Relaxed structures: amorphous Si0.6Sr0.4O0.97N0.42 on GaN

The learned potential PET-MAD made the insulator by melting and quenching. DFT then relaxed each cell, the stacks only partly.

A periodic stack with two interfaces, and hydrogen caps where the channel is cut (Ga120H18N144O56Si31Sr21), relaxed in r2SCAN:
390
Lattice="9.5674 5.5237 0 -9.5674 5.5237 0 0 0 49.8913" pbc="T T T"
Ga -4.899 2.915 0.01
Ga -6.385 5.339 0.025
Ga 1.762 8.401 0.035
Ga -3.155 5.521 0.092
Ga 0.01 5.538 0.052
Ga -4.741 8.232 0.053
Ga 3.204 5.507 0.264
N -3.236 1.918 0.522
N 7.938 4.647 0.518
N -6.377 7.288 0.546
N 0.1 7.418 0.547
N 0.023 1.871 0.561
N 1.599 4.572 0.644
N -3.121 7.404 0.633
N -1.532 4.6 0.738
N 4.808 4.562 0.69
N -8.069 4.668 0.703
N -4.751 4.667 0.792
N 3.225 7.321 0.751
Ga 0.003 1.839 2.54
Ga -3.196 1.861 2.545
Ga 7.976 4.606 2.515
Ga 0.011 7.381 2.547
Ga -7.994 4.619 2.61
Ga -1.589 4.596 2.627
Ga 1.579 4.59 2.613
Ga 4.803 4.594 2.631
Ga -6.382 7.345 2.559
Ga -3.171 7.372 2.579
Ga -4.779 4.613 2.665
Ga 3.192 7.37 2.661
N 0 0 3.237
N -4.784 2.762 3.237
N -1.595 2.762 3.237
N 1.595 2.762 3.237
N 4.784 2.762 3.237
N -6.378 5.524 3.237
N -3.189 5.524 3.237
N 0 5.524 3.237
N 3.189 5.524 3.237
N 6.378 5.524 3.237
N -1.595 8.286 3.237
N 1.595 8.286 3.237
Ga 0 0 5.194
Ga -4.784 2.762 5.194
Ga -1.595 2.762 5.194
Ga 1.595 2.762 5.194
Ga 4.784 2.762 5.194
Ga -6.378 5.524 5.194
Ga -3.189 5.524 5.194
Ga 0 5.524 5.194
Ga 3.189 5.524 5.194
Ga 6.378 5.524 5.194
Ga -1.595 8.286 5.194
Ga 1.595 8.286 5.194
N -3.189 1.841 5.835
N 0 1.841 5.835
N 3.189 1.841 5.835
N -7.973 4.603 5.835
N -4.784 4.603 5.835
N -1.595 4.603 5.835
N 1.595 4.603 5.835
N 4.784 4.603 5.835
N 7.973 4.603 5.835
N -3.189 7.365 5.835
N 0 7.365 5.835
N 3.189 7.365 5.835
Ga -3.189 1.841 7.792
Ga 0 1.841 7.792
Ga 3.189 1.841 7.792
Ga -7.973 4.603 7.792
Ga -4.784 4.603 7.792
Ga -1.595 4.603 7.792
Ga 1.595 4.603 7.792
Ga 4.784 4.603 7.792
Ga 7.973 4.603 7.792
Ga -3.189 7.365 7.792
Ga 0 7.365 7.792
Ga 3.189 7.365 7.792
N 0 0 8.432
N -4.784 2.762 8.432
N -1.595 2.762 8.432
N 1.595 2.762 8.432
N 4.784 2.762 8.432
N -6.378 5.524 8.432
N -3.189 5.524 8.432
N 0 5.524 8.432
N 3.189 5.524 8.432
N 6.378 5.524 8.432
N -1.595 8.286 8.432
N 1.595 8.286 8.432
Ga 0 0 10.389
Ga -4.784 2.762 10.389
Ga -1.595 2.762 10.389
Ga 1.595 2.762 10.389
Ga 4.784 2.762 10.389
Ga -6.378 5.524 10.389
Ga -3.189 5.524 10.389
Ga 0 5.524 10.389
Ga 3.189 5.524 10.389
Ga 6.378 5.524 10.389
Ga -1.595 8.286 10.389
Ga 1.595 8.286 10.389
N -3.189 1.841 11.029
N 0 1.841 11.029
N 3.189 1.841 11.029
N -7.973 4.603 11.029
N -4.784 4.603 11.029
N -1.595 4.603 11.029
N 1.595 4.603 11.029
N 4.784 4.603 11.029
N 7.973 4.603 11.029
N -3.189 7.365 11.029
N 0 7.365 11.029
N 3.189 7.365 11.029
H -3.189 1.841 12.049
H 0 1.841 12.049
H 3.189 1.841 12.049
H -7.973 4.603 12.049
H -1.595 4.603 12.049
H 4.784 4.603 12.049
H -3.189 7.365 12.049
H 0 7.365 12.049
H 3.189 7.365 12.049
H -3.189 1.841 16.009
H 0 1.841 16.009
H 3.189 1.841 16.009
H -7.973 4.603 16.009
H -1.595 4.603 16.009
H 4.784 4.603 16.009
H -3.189 7.365 16.009
H 0 7.365 16.009
H 3.189 7.365 16.009
N -3.189 1.841 17.029
N 0 1.841 17.029
N 3.189 1.841 17.029
N -7.973 4.603 17.029
N -4.784 4.603 17.029
N -1.595 4.603 17.029
N 1.595 4.603 17.029
N 4.784 4.603 17.029
N 7.973 4.603 17.029
N -3.189 7.365 17.029
N 0 7.365 17.029
N 3.189 7.365 17.029
Ga 0 0 17.669
Ga -4.784 2.762 17.669
Ga -1.595 2.762 17.669
Ga 1.595 2.762 17.669
Ga 4.784 2.762 17.669
Ga -6.378 5.524 17.669
Ga -3.189 5.524 17.669
Ga 0 5.524 17.669
Ga 3.189 5.524 17.669
Ga 6.378 5.524 17.669
Ga -1.595 8.286 17.669
Ga 1.595 8.286 17.669
N 0 0 19.626
N -4.784 2.762 19.626
N -1.595 2.762 19.626
N 1.595 2.762 19.626
N 4.784 2.762 19.626
N -6.378 5.524 19.626
N -3.189 5.524 19.626
N 0 5.524 19.626
N 3.189 5.524 19.626
N 6.378 5.524 19.626
N -1.595 8.286 19.626
N 1.595 8.286 19.626
Ga -3.189 1.841 20.266
Ga 0 1.841 20.266
Ga 3.189 1.841 20.266
Ga -7.973 4.603 20.266
Ga -4.784 4.603 20.266
Ga -1.595 4.603 20.266
Ga 1.595 4.603 20.266
Ga 4.784 4.603 20.266
Ga 7.973 4.603 20.266
Ga -3.189 7.365 20.266
Ga 0 7.365 20.266
Ga 3.189 7.365 20.266
N -3.189 1.841 22.223
N 0 1.841 22.223
N 3.189 1.841 22.223
N -7.973 4.603 22.223
N -4.784 4.603 22.223
N -1.595 4.603 22.223
N 1.595 4.603 22.223
N 4.784 4.603 22.223
N 7.973 4.603 22.223
N -3.189 7.365 22.223
N 0 7.365 22.223
N 3.189 7.365 22.223
Ga 0 0 22.863
Ga -4.784 2.762 22.863
Ga -1.595 2.762 22.863
Ga 1.595 2.762 22.863
Ga 4.784 2.762 22.863
Ga -6.378 5.524 22.863
Ga -3.189 5.524 22.863
Ga 0 5.524 22.863
Ga 3.189 5.524 22.863
Ga 6.378 5.524 22.863
Ga -1.595 8.286 22.863
Ga 1.595 8.286 22.863
N 0 0 24.82
N -4.784 2.762 24.82
N -1.595 2.762 24.82
N 1.595 2.762 24.82
N 4.784 2.762 24.82
N -6.378 5.524 24.82
N -3.189 5.524 24.82
N 0 5.524 24.82
N 3.189 5.524 24.82
N 6.378 5.524 24.82
N -1.595 8.286 24.82
N 1.595 8.286 24.82
Ga -0.04 1.824 25.437
Ga -4.784 4.617 25.42
Ga 1.58 4.641 25.409
Ga -6.335 7.346 25.429
Ga 6.397 7.344 25.434
Ga -1.589 4.608 25.485
Ga 4.804 4.597 25.514
Ga 3.151 7.345 25.483
Ga -3.18 7.376 25.475
Ga -0.007 7.369 25.494
Ga -1.597 10.117 25.517
Ga 1.584 10.13 25.516
N 1.549 4.608 27.349
N -0.05 1.873 27.404
N -4.82 4.566 27.371
N -1.611 4.627 27.414
N -6.342 7.338 27.406
N 6.361 7.33 27.36
N -3.2 7.36 27.387
N 0.007 7.362 27.396
N -1.594 10.114 27.445
Ga 1.608 2.741 27.534
N -7.994 4.636 27.477
N 4.818 4.564 27.47
N 3.135 7.277 27.555
Ga 4.761 8.227 27.689
Ga -3.206 5.532 27.992
Ga -1.717 2.825 28.142
Ga 3.179 5.338 28.084
Ga -6.384 5.495 28.104
Ga 9.517 5.548 28.122
Ga -0.041 5.578 28.139
Ga 6.397 5.508 28.236
Ga -1.601 8.247 28.155
Ga -4.724 8.254 28.171
Ga 1.507 8.308 28.228
O 2.909 4.464 29.782
O -3.495 5.512 29.792
O -0.186 0.518 29.936
O 0.112 5.433 29.942
O -6.08 5.526 29.931
N -1.864 2.783 29.996
N -1.557 8.037 29.982
N 6.546 5.703 30.067
N -4.768 7.997 30.066
N 1.398 8.48 30.072
Sr 0.554 3.14 30.382
Si -1.714 1.145 30.484
Si -4.737 6.308 30.626
Si -0.14 8.426 30.751
Si 3.607 3.4 30.877
Sr 1.997 6.293 31.332
Sr -4.197 3.281 31.382
Sr -1.776 5.563 31.547
N 2.524 2.372 31.626
Sr -7.851 5.2 31.712
Sr -2.878 9.32 31.651
O 4.199 4.506 31.994
O -1.382 1.165 32.132
N -4.42 5.9 32.205
N -0.276 8.74 32.375
O 3.54 7.745 32.49
N 0.254 3.428 32.865
O -2.473 3.394 33.046
Si -1.127 2.465 33.195
Si 1.81 2.663 33.156
Si 4.181 4.414 33.691
O 1.661 6.378 33.844
Si 3.131 7.134 33.935
N 1.63 1.151 33.994
O 5.591 3.67 34.033
N 2.839 3.573 34.187
O 4.304 5.968 34.261
Sr -5.213 6.897 34.273
Sr 0.32 8.309 34.613
N -1.043 1.85 34.804
N 2.961 8.345 35.071
Si 0.466 1.166 35.215
Sr -3.262 3.101 35.305
Sr 0.707 4.446 35.321
Sr 7.109 5.08 35.415
O -2.075 5.189 35.921
N 0.236 10.627 35.865
O 1.027 2.13 36.653
Si 3.207 8.217 36.679
O -1.935 8.8 36.849
O 6.206 6.611 36.932
O -4.972 3.545 37.02
Si 1.154 10.314 37.15
O 3.5 6.742 37.368
Si -1.76 5.167 37.482
N 1.952 8.929 37.647
O -0.332 4.527 37.832
O 3.309 2.704 37.915
Si 5.029 6.454 38.026
Si 1.859 1.965 38.056
Si -2.267 8.172 38.248
O -1.748 6.604 38.287
O -2.905 4.287 38.356
N -7.87 5.805 38.385
O 4.865 4.882 38.486
Si -4.441 3.622 38.601
O -3.843 7.956 38.687
Si 4.435 3.394 38.917
Sr -1.413 2.46 39.163
Si -7.07 4.379 39.194
Sr 0.623 6.803 39.299
N 5.316 7.586 39.266
O 1.263 2.701 39.418
N -5.447 4.694 39.371
O -1.496 8.813 39.536
N 1.697 8.984 40.326
N 3.808 3.356 40.521
Sr -3.609 5.938 40.59
Si 2.091 3.484 40.654
O 1.593 5.007 40.729
O -1.821 3.806 41.116
O -0.947 6.897 41.238
Si -1.616 8.394 41.187
Sr 3.788 7.609 41.474
N -3.218 8.3 41.653
Si 1.082 9.466 41.819
O -0.578 9.493 41.874
O 1.635 2.686 42.035
Si 4.762 2.969 42
O -4.366 4.021 42.033
O -7.863 5.498 42.149
Si -2.884 3.493 42.282
O -5.61 7.048 42.383
Sr -0.041 4.988 42.492
O -2.843 1.908 42.734
Si 2.33 1.363 42.787
O 1.684 8.444 42.907
O 4.432 3.977 43.297
O -2.315 4.415 43.566
O 4.451 7.536 43.978
Sr -6.278 4.19 44.103
Si 5.961 7.137 44.182
O -7.34 6.75 44.37
O -0.139 3.4 44.633
O 6.135 5.58 44.679
Si 5.174 4.209 44.751
Si -1.666 3.718 44.904
O -2.63 2.436 45.258
O -3.417 8.585 45.255
O -1.724 4.93 46.013
N 4.075 4.65 46.083
Sr 0.757 1.799 46.243
O -5.445 4.588 46.27
O 1.986 8.556 46.257
Sr -4.011 6.501 46.424
Sr 0.161 7.145 46.498
Sr 7.713 4.678 46.679
O 4.303 7.5 46.969
Si 3.356 8.918 47.02
Si 4.53 5.956 47.196
Si 3.468 3.771 47.483
Si -1.645 4.636 47.676
O -0.025 0.182 47.887
O 2.064 3.054 47.858
O -1.379 8.269 47.894
O -1.314 3.06 47.99
O 5.937 5.683 47.974
O 4.649 2.823 48.061
O -0.216 5.417 48.093
N -3.072 5.253 48.203
O 3.347 5.312 48.247
N 3.19 9.203 48.71
Ga -0.017 0.041 49.695
Ga -1.541 8.292 49.709
Ga -1.572 2.805 49.835
Ga 1.63 2.759 49.823
Ga 6.316 5.573 49.871
